Relaxed crystal structures

RbNaHfF6 (P4/nmm), relaxed in r2SCAN:
{"group": "P4/nmm", "origin": 2, "cell": {"a": 6.049, "c": 8.715}, "sites": [["Rb", "2a", 0.75, 0.25, 0], ["Hf", "2c", 0.25, 0.25, 0.2559], ["Na", "2c", 0.25, 0.25, 0.7344], ["F", "2c", 0.25, 0.25, 0.0179], ["F", "2c", 0.25, 0.25, 0.4799], ["F", "8j", 0.4831, 0.4831, 0.231]]}

RbLiHfF6 (Cmcm), relaxed in r2SCAN:
{"group": "Cmcm", "cell": {"a": 5.658, "b": 17.263, "c": 5.665}, "sites": [["Rb", "4c", 0, 0.749, 0.25], ["Hf", "4c", 0, 0.3887, 0.25], ["Li", "4c", 0, 0.1313, 0.25], ["F", "4c", 0, 0.2648, 0.25], ["F", "4c", 0, 0.4997, 0.25], ["F", "16h", 0.2517, 0.3716, 0.4964]]}

Rb2V2F11 (I4/mmm), relaxed in r2SCAN:
{"group": "I4/mmm", "cell": {"a": 6.567, "c": 12.458}, "sites": [["Rb", "4c", 0, 0.5, 0], ["V", "4e", 0, 0, 0.1603], ["F", "2a", 0, 0, 0], ["F", "4e", 0, 0, 0.2976], ["F", "16m", 0.1924, 0.1924, 0.14]]}

Rb2Nb2F11 (I4/mmm), relaxed in r2SCAN:
{"group": "I4/mmm", "cell": {"a": 6.728, "c": 12.493}, "sites": [["Rb", "4c", 0, 0.5, 0], ["Nb", "4e", 0, 0, 0.1687], ["F", "2a", 0, 0, 0], ["F", "4e", 0, 0, 0.3166], ["F", "16m", 0.2, 0.2, 0.1391]]}

Rb2TiVF11 (I4mm), no spin, relaxed in r2SCAN:
{"group": "I4mm", "cell": {"a": 6.62, "c": 12.423}, "sites": [["Rb", "4b", 0, 0.5, 0.004], ["Ti", "2a", 0, 0, 0.158], ["V", "2a", 0, 0, 0.8312], ["F", "2a", 0, 0, -0.0162], ["F", "2a", 0, 0, 0.3006], ["F", "2a", 0, 0, 0.6933], ["F", "8c", 0.195, 0.195, 0.1303], ["F", "8c", 0.1885, 0.1885, 0.8455]]}

RbNaHfF6 (Cmcm), relaxed in r2SCAN:
{"group": "Cmcm", "cell": {"a": 5.944, "b": 16.653, "c": 6.091}, "sites": [["Rb", "4c", 0, 0.747, 0.25], ["Hf", "4c", 0, 0.3866, 0.25], ["Na", "4c", 0, 0.1188, 0.25], ["F", "4c", 0, 0.2605, 0.25], ["F", "4c", 0, 0.5026, 0.25], ["F", "16h", 0.2401, 0.3714, 0.4788]]}

RbAgHfF6 (Cmcm), relaxed in r2SCAN:
{"group": "Cmcm", "cell": {"a": 5.818, "b": 15.208, "c": 6.532}, "sites": [["Rb", "4c", 0, 0.7356, 0.25], ["Hf", "4c", 0, 0.3928, 0.25], ["Ag", "4c", 0, 0.0868, 0.25], ["F", "4c", 0, 0.2577, 0.25], ["F", "4c", 0, 0.521, 0.25], ["F", "16h", 0.2476, 0.38, 0.4622]]}

RbNaHfF6 (P4/nmm), relaxed in PBEsol:
{"group": "P4/nmm", "origin": 2, "cell": {"a": 6.074, "c": 8.754}, "sites": [["Rb", "2a", 0.75, 0.25, 0], ["Hf", "2c", 0.25, 0.25, 0.2528], ["Na", "2c", 0.25, 0.25, 0.7312], ["F", "2c", 0.25, 0.25, 0.0168], ["F", "2c", 0.25, 0.25, 0.4759], ["F", "8j", 0.4821, 0.4821, 0.2289]]}
